Relaxed point defects in Mg2Ge2AlP5 (I-4)

Each is one defect in a periodic cell, named by the atoms that it adds and removes. Nearby atoms may have rearranged, and its site needn't be the most stable one. Unless it was free, the lattice is the bulk crystal's, which may come from another functional.

One P vacancy (Al16Ge32Mg32P79, charge +3), relaxed in r2SCAN:
159
Lattice="11.3797 0 0 0 11.3797 0 2.8449 2.8449 26.8335" pbc="T T T"
P 1.504 1.499 1.319
P 7.161 1.514 1.324
P 9.832 4.204 1.34
P 1.512 7.193 1.347
P 9.833 9.88 1.337
P 4.143 4.189 1.368
P 7.197 7.197 1.361
P 4.16 9.877 1.358
Al 11.378 2.86 2.522
Al 5.666 2.849 2.598
Al 5.675 8.528 2.608
Al 11.338 8.506 2.556
Al 8.436 11.346 2.578
Al 2.832 11.398 2.601
Al 2.829 5.705 2.652
Al 8.516 5.697 2.652
P 9.964 1.418 3.825
P 4.355 1.324 3.941
P 1.265 4.326 3.916
P 6.976 4.341 3.916
P 4.352 7.065 3.943
P 10.057 7.056 3.926
P 1.308 10.023 3.901
P 7.001 10.001 3.95
Ge 11.028 11.17 4.941
Mg 3.086 3.13 5.063
Mg 8.473 2.867 5.281
Ge 5.709 5.726 5.296
Ge 11.365 5.7 5.296
Mg 2.79 8.493 5.311
Mg 8.556 8.527 5.303
Ge 5.714 11.385 5.312
P 9.938 4.421 6.616
P 7.088 1.289 6.67
P 4.358 4.436 6.715
P 1.394 6.938 6.68
P 7.103 6.997 6.67
P 4.269 10.091 6.653
P 10.06 10.146 6.7
Ge 2.861 5.688 8.007
Ge 8.547 5.719 8
Ge 8.505 11.389 7.998
Mg 5.773 2.878 8.075
Mg 5.693 8.491 8.086
Mg 11.458 8.522 8.076
Mg 11.151 3.086 8.274
Ge 3.252 11.127 8.384
P 9.802 1.357 9.385
P 4.165 1.49 9.428
P 1.648 4.223 9.356
P 7.336 4.289 9.385
P 4.099 7.082 9.394
P 9.827 7.119 9.355
P 7.299 9.942 9.354
P 1.65 9.943 9.458
Mg 5.716 5.676 10.746
Mg 11.413 5.685 10.728
Ge 8.556 8.516 10.735
Ge 2.832 2.845 10.842
Ge 8.561 2.841 10.752
Ge 2.882 8.457 10.832
Mg 5.764 11.331 10.793
Mg 11.409 11.378 10.794
P 1.428 1.565 12.136
P 7.127 1.594 12.087
P 4.292 4.112 12.101
P 10 4.093 12.063
P 1.416 7.236 12.123
P 7.123 7.27 12.069
P 4.294 9.774 12.102
P 9.979 9.774 12.066
Mg 8.547 5.675 13.424
Mg 8.555 11.362 13.442
Ge 5.704 2.845 13.469
Ge 11.381 2.846 13.477
Mg 2.864 5.675 13.495
Ge 5.726 8.522 13.464
Ge 11.368 8.517 13.467
Mg 2.866 11.349 13.484
P 6.966 4.272 14.781
P 12.638 4.264 14.802
P 4.451 7.114 14.789
P 10.107 7.094 14.783
P 12.631 9.943 14.785
P 6.968 9.96 14.784
P 4.445 12.796 14.785
P 10.115 12.795 14.783
Mg 2.853 2.836 16.145
Mg 8.537 2.842 16.147
Ge 5.703 5.689 16.147
Mg 2.849 8.53 16.14
Mg 8.539 8.529 16.148
Ge 5.703 11.377 16.147
Ge 11.379 11.374 16.143
Ge 11.377 5.692 16.152
P 4.258 4.442 17.466
P 9.942 4.442 17.478
P 7.13 6.937 17.481
P 12.817 6.941 17.473
P 4.255 10.131 17.466
P 9.942 10.132 17.475
P 7.128 12.629 17.479
P 12.816 12.625 17.468
Mg 5.686 2.845 18.778
Mg 11.379 2.842 18.775
Ge 2.845 5.688 18.85
Mg 5.685 8.534 18.776
Mg 11.379 8.536 18.778
Ge 8.534 5.688 18.862
Ge 2.845 11.377 18.851
Ge 8.534 11.38 18.858
P 7.239 4.242 20.161
P 12.932 4.243 20.154
P 4.128 7.137 20.157
P 9.822 7.14 20.16
P 7.239 9.934 20.157
P 12.933 9.934 20.158
P 4.129 12.828 20.157
P 9.821 12.829 20.161
Ge 2.839 2.847 21.502
Ge 8.529 2.846 21.505
Mg 5.683 5.692 21.522
Mg 11.377 5.69 21.519
Ge 2.84 8.536 21.503
Ge 8.529 8.538 21.5
Mg 5.684 11.382 21.521
Mg 11.377 11.382 21.522
P 4.192 4.161 22.883
P 9.886 4.16 22.881
P 7.167 7.23 22.878
P 12.856 7.228 22.881
P 4.197 9.85 22.881
P 9.886 9.849 22.876
P 7.167 12.916 22.884
P 12.859 12.919 22.884
Al 2.833 5.697 24.121
Al 8.525 5.697 24.115
Al 2.837 11.382 24.119
Al 8.526 11.377 24.118
Al 5.677 2.848 24.177
Al 11.367 2.847 24.179
Al 5.684 8.542 24.179
Al 11.366 8.538 24.178
P 7.025 4.371 25.435
P 12.711 4.369 25.441
P 4.329 7.03 25.441
P 10.007 7.031 25.442
P 12.717 10.054 25.438
P 4.332 12.708 25.444
P 10.015 12.709 25.439
P 7.038 10.047 25.45
Mg 14.201 2.84 26.775
Ge 5.68 5.702 26.782
Ge 11.358 5.701 26.78
Mg 8.524 8.536 26.819
Mg 14.205 8.541 26.788
Ge 5.687 11.381 26.788
Ge 11.357 11.371 26.782
Mg 8.503 14.215 26.773

One P vacancy (Al16Ge32Mg32P79, charge -3), loosely relaxed in r2SCAN:
159
Lattice="11.3797 0 0 0 11.3797 0 2.8449 2.8449 26.8335" pbc="T T T"
Ge 2.561 2.567 0.038
Ge 8.566 2.858 0.02
Mg 0.017 5.646 0.001
Mg 5.621 5.625 0.032
Ge 2.857 8.568 0.03
Ge 8.573 8.576 0.041
Mg 0.435 0.449 0.472
P 4.041 4.067 1.297
P 7.199 7.18 1.349
P 7.206 1.496 1.365
P 9.85 4.198 1.4
P 1.509 7.185 1.366
P 4.185 9.874 1.399
P 9.936 9.963 1.357
Al 11.405 2.625 2.411
Al 2.616 11.393 2.484
Al 5.599 2.814 2.569
Al 2.816 5.606 2.624
Al 8.497 5.666 2.646
Al 5.674 8.505 2.592
Al 11.349 8.523 2.63
Al 8.53 11.368 2.69
P 4.257 1.297 3.812
P 1.252 4.217 3.807
P 6.951 4.29 3.891
P 4.347 7.001 3.891
P 10.027 7.017 3.916
P 6.973 9.993 3.92
P 10.019 1.357 3.975
P 1.277 9.952 3.983
Mg 2.807 2.81 5.204
Ge 11.369 5.612 5.227
Ge 5.619 11.384 5.231
Mg 8.482 2.828 5.282
Ge 5.659 5.654 5.266
Mg 2.838 8.494 5.267
Mg 8.518 8.522 5.271
Ge 11.332 11.34 5.287
P 1.371 1.262 6.641
P 7.034 1.263 6.649
P 4.261 4.357 6.634
P 9.96 4.372 6.648
P 1.383 6.925 6.628
P 7.059 6.951 6.642
P 4.274 10.068 6.64
P 9.96 10.067 6.679
Ge 2.826 5.657 7.944
Ge 8.524 5.675 7.946
Ge 2.829 11.363 7.937
Mg 5.673 2.83 8.03
Mg 11.367 2.822 8.026
Mg 5.682 8.527 8.022
Mg 11.387 8.503 8.006
Ge 8.509 11.38 7.954
P 4.087 7.077 9.336
P 9.777 7.086 9.345
P 1.582 9.956 9.343
P 4.079 1.389 9.352
P 9.778 1.399 9.365
P 1.579 4.258 9.361
P 7.272 4.273 9.352
P 7.272 9.959 9.358
Ge 2.833 2.827 10.692
Ge 8.534 2.844 10.691
Mg 5.683 5.685 10.697
Mg 11.374 5.682 10.694
Ge 2.841 8.522 10.677
Ge 8.532 8.527 10.687
Mg 5.683 11.373 10.694
Mg 11.382 11.373 10.697
P 1.42 1.576 12.073
P 7.111 1.581 12.055
P 4.262 4.091 12.056
P 9.955 4.102 12.065
P 1.421 7.269 12.054
P 7.113 7.268 12.059
P 4.261 9.782 12.052
P 9.957 9.786 12.056
Ge 5.694 2.842 13.406
Ge 11.38 2.844 13.415
Mg 2.844 5.685 13.409
Mg 8.539 5.691 13.417
Ge 5.692 8.534 13.405
Ge 11.384 8.532 13.408
Mg 2.851 11.373 13.417
Mg 8.536 11.378 13.407
P 6.952 4.265 14.768
P 12.64 4.265 14.776
P 4.436 7.112 14.765
P 10.127 7.116 14.774
P 6.949 9.957 14.769
P 12.644 9.951 14.771
P 4.437 12.804 14.771
P 10.121 12.802 14.771
Mg 2.859 2.854 16.132
Mg 8.544 2.852 16.129
Ge 5.699 5.693 16.127
Ge 11.39 5.697 16.136
Mg 2.857 8.536 16.129
Mg 8.54 8.54 16.128
Ge 5.7 11.387 16.133
Ge 11.388 11.382 16.125
P 9.954 4.449 17.481
P 4.274 4.45 17.48
P 7.132 6.943 17.476
P 12.832 6.944 17.481
P 4.264 10.138 17.477
P 9.955 10.137 17.47
P 7.137 12.639 17.48
P 12.823 12.636 17.468
Mg 5.721 2.871 18.809
Mg 11.4 2.859 18.798
Mg 5.701 8.541 18.8
Mg 11.404 8.553 18.791
Ge 2.872 5.708 18.883
Ge 8.546 5.701 18.876
Ge 2.857 11.398 18.867
Ge 8.555 11.391 18.867
P 7.277 4.259 20.207
P 12.96 4.255 20.176
P 4.148 7.168 20.202
P 9.84 7.16 20.162
P 7.268 9.942 20.165
P 12.948 9.958 20.177
P 9.846 12.839 20.173
P 4.142 12.858 20.162
Mg 11.41 5.72 21.537
Ge 8.561 8.559 21.544
Mg 5.714 11.411 21.53
Ge 2.868 2.868 21.563
Ge 8.587 2.859 21.572
Mg 5.709 5.714 21.595
Ge 2.865 8.591 21.573
Mg 11.408 11.411 21.578
P 4.225 4.176 22.92
P 9.987 4.174 22.909
P 7.207 7.259 22.903
P 12.861 7.258 22.898
P 4.23 9.939 22.92
P 9.923 9.877 22.911
P 7.197 12.912 22.898
P 12.887 12.935 22.929
Al 2.863 5.747 24.194
Al 8.581 5.693 24.156
Al 5.696 8.577 24.216
Al 11.404 8.57 24.25
Al 8.562 11.403 24.191
Al 5.746 2.871 24.251
Al 11.469 2.89 24.303
Al 2.895 11.477 24.257
P 7.083 4.408 25.405
P 4.378 7.061 25.406
P 10.059 7.033 25.47
P 7.046 10.082 25.473
P 12.759 10.091 25.489
P 10.066 12.738 25.485
P 12.865 4.36 25.587
P 4.343 12.854 25.603
Mg 8.494 2.87 26.829

One P vacancy (Al16Ge32Mg32P79, charge +1), relaxed in r2SCAN:
159
Lattice="11.3797 0 0 0 11.3797 0 2.8449 2.8449 26.8335" pbc="T T T"
Ge 2.858 2.839 0.004
Mg 0.009 5.696 0.006
Ge 2.846 8.537 0
Ge 8.539 8.529 0.006
Mg 0.004 11.373 0.007
Mg 5.694 11.377 0.002
P 1.525 1.495 1.384
P 7.22 1.489 1.378
P 4.195 4.181 1.389
P 9.866 4.189 1.368
P 1.526 7.197 1.393
P 7.211 7.181 1.386
P 4.173 9.882 1.383
P 9.868 9.875 1.393
Al 5.718 2.831 2.649
Al 11.38 2.845 2.626
Al 5.702 8.545 2.631
Al 2.866 5.691 2.675
Al 8.543 5.679 2.684
Al 11.388 8.539 2.657
Al 2.856 11.383 2.697
Al 8.545 11.382 2.7
P 1.337 4.325 3.931
P 4.396 1.351 3.964
P 10.061 1.387 3.963
P 7.056 4.299 3.985
P 10.067 7.034 3.962
P 4.392 7.051 3.951
P 1.311 10.047 3.983
P 7.015 10.02 3.959
Mg 2.85 2.835 5.288
Ge 5.742 5.707 5.295
Ge 11.39 5.655 5.298
Mg 8.548 8.542 5.31
Mg 2.9 8.592 5.294
Ge 5.714 11.379 5.341
Ge 11.376 11.431 5.348
Mg 8.604 2.856 5.419
P 1.419 1.327 6.717
P 7.074 1.312 6.715
P 4.303 4.412 6.656
P 1.347 7.031 6.652
P 7.128 6.959 6.688
P 4.323 10.096 6.716
P 9.975 10.125 6.671
P 10.144 4.369 6.819
Ge 3.016 5.96 7.741
Ge 8.576 5.67 8.005
Ge 2.868 11.403 8.003
Ge 8.545 11.402 8
Mg 5.651 2.844 8.126
Mg 5.746 8.528 8.08
Mg 11.344 8.596 8.09
Mg 11.583 2.854 8.314
P 9.812 1.414 9.389
P 3.988 1.484 9.402
P 7.305 4.274 9.36
P 4.08 7.074 9.399
P 9.796 7.102 9.371
P 1.592 9.986 9.356
P 7.3 9.992 9.389
Ge 2.533 2.971 10.554
Ge 8.532 2.833 10.71
Mg 5.699 5.632 10.743
Mg 11.37 5.7 10.75
Ge 8.533 8.536 10.732
Ge 2.823 8.573 10.714
Mg 5.646 11.429 10.686
Mg 11.379 11.365 10.77
P 4.14 4.085 11.945
P 7.09 1.595 12.045
P 9.992 4.077 12.029
P 1.451 7.254 12.046
P 7.098 7.265 12.046
P 4.281 9.793 12.04
P 1.413 1.572 12.086
P 9.955 9.773 12.079
Ge 5.602 2.851 13.34
Ge 11.373 2.803 13.427
Mg 2.863 5.663 13.426
Mg 8.542 5.675 13.384
Ge 5.687 8.528 13.411
Ge 11.37 8.502 13.415
Mg 2.844 11.364 13.404
Mg 8.513 11.382 13.409
P 6.898 4.264 14.686
P 12.628 9.941 14.743
P 4.407 12.8 14.74
P 12.622 4.257 14.753
P 4.417 7.123 14.759
P 10.11 7.09 14.756
P 6.939 9.954 14.753
P 10.09 12.795 14.771
Mg 2.83 2.838 16.108
Mg 8.483 2.853 16.082
Ge 5.684 5.687 16.093
Ge 11.372 5.674 16.116
Mg 2.829 8.534 16.122
Mg 8.526 8.528 16.104
Ge 5.679 11.386 16.1
Ge 11.364 11.366 16.107
P 4.251 4.438 17.442
P 9.918 4.429 17.439
P 7.119 6.927 17.445
P 4.248 10.136 17.448
P 12.803 12.614 17.448
P 12.803 6.927 17.459
P 9.934 10.119 17.453
P 7.11 12.628 17.452
Mg 11.363 2.836 18.75
Mg 5.679 2.844 18.765
Ge 2.843 5.683 18.835
Ge 8.527 5.683 18.837
Mg 5.687 8.532 18.751
Mg 11.372 8.528 18.768
Ge 2.838 11.375 18.838
Ge 8.528 11.38 18.832
P 12.928 4.232 20.141
P 4.133 7.134 20.145
P 7.242 9.928 20.146
P 7.24 4.237 20.154
P 9.818 7.128 20.153
P 12.933 9.925 20.153
P 4.126 12.823 20.153
P 9.817 12.821 20.152
Ge 2.838 2.843 21.506
Ge 8.533 2.841 21.508
Mg 5.687 5.689 21.524
Mg 11.381 5.683 21.523
Ge 2.846 8.529 21.506
Ge 8.531 8.532 21.505
Mg 5.687 11.376 21.523
Mg 11.376 11.374 21.524
P 4.202 4.154 22.887
P 9.895 4.151 22.89
P 7.173 7.222 22.889
P 12.868 7.217 22.89
P 4.205 9.841 22.889
P 9.892 9.84 22.889
P 7.175 12.907 22.89
P 12.862 12.907 22.887
Al 8.535 5.687 24.143
Al 2.844 11.376 24.144
Al 8.536 11.375 24.149
Al 5.688 2.841 24.2
Al 11.38 2.839 24.204
Al 2.848 5.686 24.152
Al 5.69 8.531 24.206
Al 11.382 8.531 24.201
P 7.041 4.355 25.462
P 12.731 4.354 25.467
P 4.347 7.015 25.476
P 10.034 7.013 25.46
P 7.038 10.048 25.47
P 12.73 10.049 25.468
P 4.341 12.704 25.464
P 10.034 12.701 25.471
Ge 11.381 5.685 26.827
Mg 8.541 8.53 26.83

One P vacancy (Al16Ge32Mg32P79, charge -1), loosely relaxed in r2SCAN:
159
Lattice="11.3797 0 0 0 11.3797 0 2.8449 2.8449 26.8335" pbc="T T T"
Mg 11.355 0.003 0.037
Ge 2.816 2.853 0.026
Ge 8.489 2.854 0.02
Mg 5.667 5.688 0.029
Mg 11.369 5.733 0.038
Ge 8.518 8.531 0.025
Mg 5.639 11.374 -0.001
Ge 2.818 8.529 0.055
P 1.491 1.509 1.39
P 7.121 1.509 1.362
P 4.136 4.211 1.397
P 9.825 4.232 1.354
P 7.175 7.192 1.39
P 4.144 9.892 1.407
P 9.829 9.888 1.394
P 1.477 7.22 1.466
Al 11.31 2.862 2.623
Al 5.627 2.852 2.673
Al 8.514 5.709 2.703
Al 5.654 8.529 2.671
Al 11.363 8.625 2.743
Al 2.798 11.38 2.736
Al 8.449 11.379 2.66
Al 2.811 5.675 2.762
P 9.933 1.395 3.823
P 6.97 4.347 3.938
P 4.328 1.349 4.008
P 1.298 4.252 4.014
P 10.057 7.047 3.97
P 4.332 7.063 4.003
P 6.977 10.009 3.962
P 1.237 10.18 4.073
Mg 8.509 2.86 5.284
Ge 5.667 5.674 5.339
Ge 11.368 5.671 5.34
Mg 8.559 8.574 5.348
Mg 2.819 8.644 5.364
Ge 5.675 11.356 5.366
Ge 11.365 11.804 5.407
Mg 2.742 2.677 5.463
P 10.039 10.211 6.62
P 7.092 1.295 6.678
P 4.277 4.34 6.68
P 10.045 4.319 6.686
P 7.101 6.949 6.683
P 1.391 6.976 6.665
P 4.278 10.161 6.759
Mg 11.555 2.445 7.72
Ge 2.816 11.681 7.937
Ge 2.82 5.646 7.956
Ge 8.588 5.655 7.968
Mg 11.409 8.63 8.023
Ge 8.543 11.361 7.973
Mg 5.719 2.832 8.117
Mg 5.665 8.522 8.055
P 1.579 4.084 9.191
P 9.859 1.377 9.302
P 4.074 7.044 9.347
P 9.84 7.106 9.309
P 1.669 10.045 9.289
P 7.346 4.282 9.371
P 7.306 9.935 9.351
P 4.228 1.386 9.491
Mg 11.444 5.609 10.574
Ge 2.843 8.554 10.644
Ge 2.911 2.835 10.684
Ge 8.633 2.845 10.667
Mg 5.711 5.681 10.691
Ge 8.568 8.505 10.679
Mg 11.431 11.343 10.694
Mg 5.782 11.336 10.774
P 1.456 1.588 12.042
P 10.019 4.12 12.037
P 1.432 7.246 11.986
P 7.138 7.255 12.043
P 4.287 9.756 12.048
P 9.978 9.772 12.043
P 7.207 1.596 12.053
P 4.282 4.128 12.064
Ge 5.729 2.845 13.368
Ge 11.422 2.845 13.387
Mg 2.854 5.711 13.402
Mg 8.561 5.672 13.387
Ge 5.711 8.513 13.392
Ge 11.397 8.491 13.368
Mg 2.869 11.366 13.373
Mg 8.579 11.366 13.412
P 6.966 9.946 14.746
P 12.657 9.929 14.726
P 4.464 12.797 14.724
P 6.966 4.262 14.751
P 12.662 4.267 14.761
P 4.451 7.113 14.767
P 10.131 7.103 14.754
P 10.154 12.809 14.752
Mg 2.874 2.833 16.085
Mg 8.55 2.837 16.097
Ge 5.701 5.678 16.106
Ge 11.388 5.68 16.105
Mg 2.855 8.533 16.106
Mg 8.546 8.525 16.102
Ge 5.706 11.374 16.091
Ge 11.403 11.362 16.083
P 9.959 10.129 17.449
P 12.832 12.617 17.44
P 4.265 4.431 17.461
P 9.951 4.436 17.462
P 7.131 6.931 17.46
P 12.819 6.934 17.458
P 4.268 10.132 17.454
P 7.132 12.626 17.452
Mg 5.695 2.834 18.77
Mg 11.386 2.827 18.753
Ge 2.847 5.683 18.837
Ge 8.537 5.683 18.844
Mg 5.691 8.527 18.764
Mg 11.382 8.529 18.768
Ge 2.854 11.378 18.837
Ge 8.542 11.375 18.832
P 7.244 4.237 20.165
P 12.93 4.236 20.151
P 4.131 7.132 20.161
P 9.82 7.136 20.164
P 7.246 9.932 20.152
P 12.938 9.933 20.158
P 4.131 12.828 20.168
P 9.822 12.824 20.16
Ge 2.833 2.846 21.521
Ge 8.528 2.837 21.523
Mg 5.68 5.681 21.541
Mg 11.375 5.682 21.532
Ge 2.84 8.531 21.518
Ge 8.524 8.534 21.517
Mg 5.687 11.375 21.535
Mg 11.375 11.375 21.538
P 4.184 4.16 22.91
P 9.884 4.156 22.9
P 7.157 7.227 22.898
P 12.85 7.223 22.897
P 4.194 9.85 22.899
P 9.879 9.849 22.9
P 7.16 12.911 22.907
P 12.85 12.916 22.902
Al 5.665 2.842 24.225
Al 11.363 2.845 24.227
Al 2.822 5.698 24.179
Al 8.514 5.69 24.157
Al 5.674 8.538 24.224
Al 11.365 8.536 24.217
Al 2.832 11.384 24.165
Al 8.517 11.376 24.174
P 7.003 4.375 25.465
P 12.699 4.367 25.489
P 4.318 7.036 25.487
P 10.003 7.026 25.465
P 7.012 10.055 25.492
P 12.709 10.058 25.468
P 4.323 12.703 25.492
P 10.015 12.706 25.48

One P vacancy (Al16Ge32Mg32P79, charge +2, atomic moments summing to 0.4 μB), loosely relaxed in r2SCAN:
159
Lattice="11.3797 0 0 0 11.3797 0 2.8449 2.8449 26.8335" pbc="T T T"
Mg 5.678 5.691 -0.001
P 9.836 4.22 1.344
P 1.509 1.511 1.36
P 7.173 1.51 1.361
P 4.144 4.196 1.375
P 1.506 7.217 1.393
P 7.196 7.201 1.367
P 4.167 9.887 1.367
P 9.844 9.894 1.358
Al 5.656 2.85 2.618
Al 11.344 2.86 2.568
Al 5.674 8.533 2.621
Al 11.353 8.568 2.628
Al 8.482 11.363 2.637
Al 2.83 5.7 2.678
Al 8.517 5.704 2.665
Al 2.826 11.377 2.651
P 9.983 1.411 3.854
P 1.265 4.327 3.935
P 6.97 4.345 3.917
P 10.055 7.067 3.934
P 4.354 1.33 3.963
P 4.355 7.064 3.952
P 7 10.008 3.952
P 1.303 10.072 3.959
Mg 2.97 3.011 5.159
Ge 11.289 11.464 5.228
Mg 8.486 2.863 5.255
Ge 5.694 5.71 5.299
Ge 11.36 5.71 5.3
Mg 2.784 8.516 5.29
Mg 8.562 8.554 5.31
Ge 5.728 11.394 5.32
P 9.948 4.414 6.612
P 7.102 1.291 6.679
P 4.326 4.413 6.696
P 1.387 6.955 6.681
P 7.103 6.982 6.659
P 4.284 10.087 6.652
P 10.036 10.151 6.68
Ge 2.843 5.677 7.985
Ge 8.548 5.704 7.986
Ge 8.531 11.366 7.989
Mg 5.769 2.88 8.056
Mg 11.25 2.903 8.059
Mg 5.696 8.475 8.076
Mg 11.41 8.552 8.051
Ge 3.225 11.137 8.344
P 1.612 4.176 9.289
P 9.815 7.111 9.342
P 7.293 9.939 9.343
P 9.814 1.364 9.361
P 4.165 1.483 9.411
P 7.331 4.29 9.375
P 4.085 7.067 9.377
P 1.638 9.942 9.435
Ge 8.574 2.845 10.713
Mg 11.398 5.645 10.666
Mg 5.709 5.675 10.726
Ge 8.545 8.512 10.712
Ge 2.822 2.843 10.793
Ge 2.874 8.46 10.796
Mg 5.759 11.328 10.765
Mg 11.398 11.376 10.77
P 1.424 1.569 12.112
P 7.131 1.594 12.052
P 4.276 4.109 12.072
P 9.99 4.095 12.056
P 1.403 7.223 12.073
P 7.117 7.266 12.056
P 4.284 9.774 12.08
P 9.97 9.769 12.051
Ge 5.699 2.839 13.43
Mg 8.543 5.676 13.411
Ge 5.714 8.519 13.439
Ge 11.368 8.506 13.432
Mg 8.546 11.364 13.419
Ge 11.378 2.845 13.454
Mg 2.854 5.68 13.462
Mg 2.856 11.351 13.457
P 6.955 4.266 14.759
P 12.64 4.261 14.787
P 4.442 7.112 14.775
P 10.108 7.097 14.773
P 12.627 9.935 14.765
P 6.958 9.956 14.767
P 4.444 12.791 14.762
P 10.114 12.792 14.768
Mg 2.856 2.834 16.128
Mg 8.534 2.843 16.128
Ge 5.696 5.683 16.13
Ge 11.377 5.687 16.136
Mg 2.845 8.529 16.13
Mg 8.534 8.529 16.133
Ge 5.702 11.377 16.132
Ge 11.378 11.37 16.128
P 4.256 4.44 17.464
P 9.942 4.439 17.47
P 7.126 6.931 17.469
P 12.814 6.935 17.468
P 4.256 10.13 17.46
P 9.945 10.127 17.467
P 7.129 12.629 17.47
P 12.818 12.621 17.458
Mg 5.688 2.843 18.775
Mg 11.38 2.836 18.77
Ge 2.844 5.687 18.849
Mg 5.689 8.531 18.772
Mg 11.38 8.532 18.778
Ge 2.846 11.377 18.847
Ge 8.532 5.684 18.855
Ge 8.536 11.378 18.851
P 7.24 4.239 20.162
P 12.932 4.238 20.153
P 4.131 7.137 20.157
P 9.819 7.136 20.159
P 7.244 9.932 20.156
P 12.936 9.933 20.158
P 4.129 12.828 20.158
P 9.821 12.826 20.161
Ge 2.84 2.847 21.51
Ge 8.531 2.844 21.512
Mg 5.682 5.688 21.529
Mg 11.376 5.687 21.524
Ge 2.841 8.534 21.51
Ge 8.529 8.534 21.509
Mg 5.686 11.379 21.525
Mg 11.378 11.379 21.53
P 4.194 4.16 22.894
P 9.887 4.16 22.889
P 7.164 7.228 22.886
P 12.855 7.226 22.887
P 4.198 9.849 22.889
P 9.885 9.849 22.887
P 7.167 12.914 22.89
P 12.859 12.919 22.889
Al 2.833 5.698 24.142
Al 8.525 5.696 24.133
Al 2.838 11.385 24.137
Al 8.525 11.38 24.139
Al 5.681 2.846 24.198
Al 11.372 2.849 24.196
Al 5.683 8.54 24.197
Al 11.37 8.537 24.194
P 7.028 4.371 25.453
P 12.714 4.37 25.461
P 4.327 7.033 25.462
P 10.012 7.028 25.455
P 7.032 10.052 25.466
P 12.719 10.058 25.452
P 4.332 12.711 25.462
P 10.022 12.711 25.455
Mg 8.517 2.843 26.803
Mg 14.214 2.854 26.815
Ge 5.676 5.699 26.809
Ge 11.358 5.7 26.811
Mg 14.216 8.561 26.822
Ge 5.684 11.385 26.821
Ge 11.369 11.382 26.811

One P vacancy (Al16Ge32Mg32P79, charge -2, atomic moments summing to 0.3 μB), loosely relaxed in r2SCAN:
159
Lattice="11.3797 0 0 0 11.3797 0 2.8449 2.8449 26.8335" pbc="T T T"
Ge 8.569 2.846 0.022
Mg 5.629 5.631 0.029
Ge 2.847 8.57 0.023
Ge 8.577 8.581 0.031
Mg 0.424 0.422 0.419
P 4.041 4.067 1.284
P 7.198 1.494 1.366
P 9.882 4.161 1.406
P 1.512 7.182 1.366
P 7.208 7.19 1.352
P 4.138 9.904 1.41
P 9.94 9.961 1.359
Al 11.415 2.611 2.518
Al 5.598 2.82 2.568
Al 2.824 5.606 2.62
Al 8.513 5.657 2.648
Al 5.663 8.522 2.594
Al 11.351 8.516 2.626
Al 2.593 11.407 2.586
Al 8.521 11.361 2.679
P 1.279 4.225 3.848
P 4.272 1.317 3.852
P 6.951 4.292 3.89
P 4.346 7.003 3.886
P 10.033 7.013 3.921
P 6.976 9.992 3.924
P 10.009 1.33 3.988
P 1.268 9.936 4.004
Ge 11.362 5.611 5.24
Ge 5.621 11.368 5.246
Mg 2.816 2.812 5.253
Mg 8.477 2.831 5.279
Ge 5.661 5.66 5.266
Mg 2.845 8.481 5.28
Mg 8.513 8.512 5.275
Ge 11.33 11.329 5.312
P 7.032 1.26 6.644
P 4.275 4.365 6.644
P 9.955 4.367 6.647
P 1.376 6.917 6.626
P 7.059 6.948 6.642
P 4.272 10.064 6.65
P 1.366 1.257 6.654
P 9.944 10.06 6.688
Ge 2.827 5.657 7.948
Mg 5.673 2.825 8.04
Mg 11.362 2.823 8.034
Ge 8.522 5.674 7.951
Mg 5.676 8.517 8.029
Mg 11.379 8.493 8.014
Ge 2.824 11.357 7.951
Ge 8.493 11.369 7.962
P 7.271 4.27 9.349
P 4.076 7.078 9.34
P 9.773 7.082 9.348
P 1.58 9.943 9.342
P 4.076 1.387 9.351
P 9.764 1.394 9.352
P 1.582 4.259 9.354
P 7.259 9.953 9.36
Ge 2.833 2.827 10.694
Ge 8.528 2.84 10.692
Mg 5.681 5.685 10.696
Mg 11.372 5.678 10.695
Ge 2.836 8.519 10.69
Ge 8.53 8.526 10.689
Mg 5.679 11.375 10.703
Mg 11.372 11.366 10.688
P 1.413 1.571 12.058
P 7.108 1.584 12.057
P 4.262 4.091 12.052
P 9.954 4.096 12.059
P 1.416 7.263 12.055
P 7.109 7.27 12.056
P 4.261 9.782 12.054
P 9.955 9.783 12.055
Ge 5.69 2.843 13.41
Ge 11.382 2.841 13.411
Mg 2.847 5.685 13.41
Mg 8.539 5.691 13.414
Ge 5.691 8.533 13.408
Ge 11.383 8.532 13.408
Mg 2.848 11.376 13.414
Mg 8.536 11.378 13.408
P 6.95 4.267 14.765
P 12.64 4.265 14.77
P 4.434 7.113 14.766
P 10.128 7.115 14.772
P 6.949 9.957 14.768
P 12.639 9.955 14.767
P 4.432 12.806 14.772
P 10.123 12.803 14.767
Mg 2.861 2.862 16.136
Mg 8.544 2.854 16.123
Ge 5.7 5.696 16.127
Ge 11.392 5.695 16.133
Mg 2.856 8.544 16.124
Mg 8.542 8.542 16.128
Ge 5.7 11.388 16.131
Ge 11.389 11.386 16.125
P 9.953 4.45 17.478
P 4.277 4.457 17.488
P 7.135 6.944 17.474
P 12.833 6.948 17.476
P 4.266 10.14 17.476
P 9.956 10.141 17.47
P 7.137 12.642 17.476
P 12.826 12.64 17.466
Mg 5.726 2.873 18.808
Mg 11.403 2.862 18.791
Mg 5.706 8.545 18.794
Mg 11.406 8.556 18.785
Ge 2.871 5.715 18.88
Ge 8.549 5.704 18.872
Ge 2.859 11.4 18.861
Ge 8.557 11.398 18.862
P 7.283 4.261 20.207
P 12.961 4.26 20.171
P 4.153 7.171 20.2
P 9.843 7.165 20.159
P 7.273 9.947 20.16
P 12.954 9.958 20.174
P 9.852 12.842 20.171
P 4.145 12.857 20.159
Ge 2.87 2.869 21.55
Mg 11.408 5.722 21.529
Ge 8.567 8.567 21.534
Mg 5.719 11.414 21.52
Ge 8.593 2.863 21.565
Mg 5.713 5.716 21.589
Ge 2.867 8.591 21.566
Mg 11.411 11.41 21.568
P 4.225 4.175 22.911
P 9.987 4.179 22.913
P 7.213 7.267 22.896
P 12.861 7.26 22.892
P 4.233 9.94 22.913
P 9.925 9.881 22.909
P 7.204 12.914 22.892
P 12.889 12.937 22.92
Al 8.586 5.707 24.149
Al 5.747 2.87 24.231
Al 2.865 5.748 24.173
Al 5.706 8.588 24.205
Al 11.403 8.57 24.24
Al 8.564 11.406 24.184
Al 2.885 11.472 24.241
Al 11.47 2.885 24.295
P 7.09 4.403 25.391
P 4.375 7.076 25.387
P 10.07 7.032 25.477
P 7.05 10.09 25.479
P 12.757 10.087 25.487
P 10.062 12.741 25.486
P 12.866 4.364 25.578
P 4.344 12.849 25.583
Mg 8.487 2.866 26.829
Ge 5.429 5.439 26.8
Mg 2.862 8.493 26.828
